Relaxed structures: P-3m1 HfS2(0001) on Pmmn CrSBr(001)

6 cells of HfS2(0001) on 4 of CrSBr(001), with [11-20] along [100]; the film is strained by +0.7% and −2.9% in the plane and +0.9% along its normal. The learned potential PET-MAD placed the film on the substrate, for up to three pairs of terminations. DFT then relaxed up to 6 Å on each side of the interface, with the rest of the substrate held and the rest of the film rigid, and the same atoms of each slab alone.

The interface (24 Br, 24 Cr, 24 Hf and 72 S atoms), relaxed in r2SCAN+rVV10:
144
Lattice="3.5253 0 0 0 18.9838 0 0 0 60.48" pbc="T T F"
Br 0 2.373 7.46
Br 0 7.119 7.46
Br 0 11.865 7.46
Br 0 16.611 7.46
Cr 1.763 2.373 9.238
Cr 1.763 7.119 9.238
Cr 1.763 11.865 9.238
Cr 1.763 16.611 9.238
S 1.763 0 9.642
S 1.763 4.746 9.642
S 1.763 9.492 9.642
S 1.763 14.238 9.642
S 0 2.373 10.85
S 0 7.119 10.85
S 0 11.865 10.85
S 0 16.611 10.85
Cr 0 0 11.254
Cr 0 4.746 11.254
Cr 0 9.492 11.254
Cr 0 14.238 11.254
Br 1.763 0 13.032
Br 1.763 4.746 13.032
Br 1.763 9.492 13.032
Br 1.763 14.238 13.032
Br 0 2.373 15.434
Br 0 7.119 15.434
Br 0 11.865 15.434
Br 0 16.611 15.434
Cr 1.763 2.373 17.211
Cr 1.763 7.119 17.211
Cr 1.763 11.865 17.211
Cr 1.763 16.611 17.211
S 1.763 0 17.616
S 1.763 4.746 17.616
S 1.763 9.492 17.616
S 1.763 14.238 17.616
S 0 2.373 18.824
S 0 7.119 18.824
S 0 11.865 18.824
S 0 16.611 18.824
Cr 0 0 19.228
Cr 0 4.746 19.228
Cr 0 9.492 19.228
Cr 0 14.238 19.228
Br 1.763 0 21.006
Br 1.763 4.746 21.006
Br 1.763 9.492 21.006
Br 1.763 14.238 21.006
Br 0 2.373 23.408
Br 0 7.119 23.408
Br 0 11.865 23.408
Br 0 16.611 23.408
Cr 1.763 2.373 25.186
Cr 1.762 7.119 25.187
Cr 1.762 11.865 25.186
Cr 1.763 16.61 25.187
S 1.765 0 25.59
S 1.763 4.746 25.594
S 1.76 9.492 25.592
S 1.762 14.238 25.596
S 0.002 2.373 26.797
S 3.524 7.119 26.799
S 3.524 11.865 26.798
S 0.001 16.611 26.799
Cr 0.004 0 27.202
Cr 0.001 4.745 27.207
Cr 3.522 9.492 27.204
Cr 3.525 14.238 27.208
Br 1.779 0.002 28.984
Br 1.765 4.742 28.992
Br 1.747 9.494 28.987
Br 1.761 14.237 28.994
S 2.728 2.954 32.323
S 0.968 6.133 32.335
S 0.97 12.448 32.323
S 2.731 15.626 32.336
S 2.744 9.277 32.353
S 0.954 18.768 32.361
Hf 0.963 1.887 33.789
Hf 2.731 5.05 33.781
Hf 0.977 8.214 33.813
Hf 2.735 11.379 33.785
Hf 0.967 14.541 33.782
Hf 2.721 17.705 33.819
S 0.967 3.983 35.24
S 2.731 13.472 35.24
S 2.725 0.827 35.255
S 2.738 7.133 35.259
S 0.974 10.318 35.251
S 0.961 16.622 35.264
S 2.733 2.901 38.251
S 0.97 6.065 38.251
S 2.733 9.229 38.251
S 0.97 12.393 38.251
S 2.733 15.557 38.251
S 0.97 18.721 38.251
Hf 0.973 1.834 39.706
Hf 2.736 4.998 39.706
Hf 0.973 8.162 39.706
Hf 2.736 11.326 39.706
Hf 0.973 14.49 39.706
Hf 2.736 17.654 39.706
S 2.734 0.765 41.162
S 0.971 3.929 41.162
S 2.734 7.093 41.162
S 0.971 10.257 41.162
S 2.734 13.421 41.162
S 0.971 16.585 41.162
S 2.733 2.901 44.191
S 0.97 6.065 44.191
S 2.733 9.229 44.191
S 0.97 12.393 44.191
S 2.733 15.557 44.191
S 0.97 18.721 44.191
Hf 0.973 1.834 45.648
Hf 2.736 4.998 45.648
Hf 0.973 8.162 45.648
Hf 2.736 11.326 45.648
Hf 0.973 14.49 45.648
Hf 2.736 17.654 45.648
S 2.734 0.765 47.103
S 0.971 3.929 47.103
S 2.734 7.093 47.103
S 0.971 10.257 47.103
S 2.734 13.421 47.103
S 0.971 16.585 47.103
S 2.73 2.856 50.111
S 0.967 6.02 50.111
S 2.73 9.184 50.111
S 0.967 12.348 50.111
S 2.73 15.512 50.111
S 0.967 18.676 50.111
Hf 0.969 1.781 51.565
Hf 2.731 4.945 51.565
Hf 0.969 8.109 51.565
Hf 2.731 11.273 51.565
Hf 0.969 14.437 51.565
Hf 2.731 17.601 51.565
S 2.733 0.712 53.02
S 0.97 3.877 53.02
S 2.733 7.04 53.02
S 0.97 10.204 53.02
S 2.733 13.368 53.02
S 0.97 16.532 53.02

The strained slab of P-3m1 HfS2(0001) alone (24 Hf and 48 S atoms), relaxed in r2SCAN+rVV10:
72
Lattice="3.5253 0 0 0 18.9838 0 0 0 34.56" pbc="T T F"
S 2.733 2.959 6.941
S 0.97 6.122 6.941
S 2.733 9.287 6.94
S 0.971 12.45 6.941
S 2.733 15.615 6.941
S 0.971 18.779 6.941
Hf 0.971 1.883 8.397
Hf 2.733 5.047 8.397
Hf 0.969 8.211 8.395
Hf 2.732 11.375 8.397
Hf 0.971 14.539 8.396
Hf 2.731 17.703 8.396
S 2.734 0.816 9.85
S 0.971 3.98 9.85
S 2.733 7.145 9.848
S 0.971 10.308 9.849
S 2.733 13.472 9.849
S 0.971 16.636 9.848
S 2.735 2.901 12.851
S 0.972 6.065 12.851
S 2.735 9.229 12.851
S 0.972 12.393 12.851
S 2.735 15.557 12.851
S 0.972 18.721 12.851
Hf 0.975 1.835 14.307
Hf 2.738 4.999 14.307
Hf 0.975 8.163 14.307
Hf 2.738 11.327 14.307
Hf 0.975 14.491 14.307
Hf 2.738 17.655 14.307
S 2.736 0.765 15.762
S 0.973 3.929 15.762
S 2.736 7.093 15.762
S 0.973 10.257 15.762
S 2.736 13.421 15.762
S 0.973 16.585 15.762
S 2.735 2.901 18.792
S 0.972 6.065 18.792
S 2.735 9.229 18.792
S 0.972 12.393 18.792
S 2.735 15.557 18.792
S 0.972 18.721 18.792
Hf 0.975 1.835 20.248
Hf 2.738 4.999 20.248
Hf 0.975 8.163 20.248
Hf 2.738 11.327 20.248
Hf 0.975 14.491 20.248
Hf 2.738 17.655 20.248
S 2.736 0.765 21.703
S 0.973 3.929 21.703
S 2.736 7.093 21.703
S 0.973 10.257 21.703
S 2.736 13.421 21.703
S 0.973 16.585 21.703
S 2.731 2.857 24.711
S 0.969 6.02 24.711
S 2.731 9.184 24.711
S 0.969 12.348 24.711
S 2.731 15.512 24.711
S 0.969 18.676 24.711
Hf 0.97 1.782 26.165
Hf 2.733 4.946 26.165
Hf 0.97 8.11 26.165
Hf 2.733 11.274 26.165
Hf 0.97 14.438 26.165
Hf 2.733 17.602 26.165
S 2.735 0.713 27.62
S 0.972 3.877 27.62
S 2.735 7.041 27.62
S 0.972 10.205 27.62
S 2.735 13.369 27.62
S 0.972 16.533 27.62
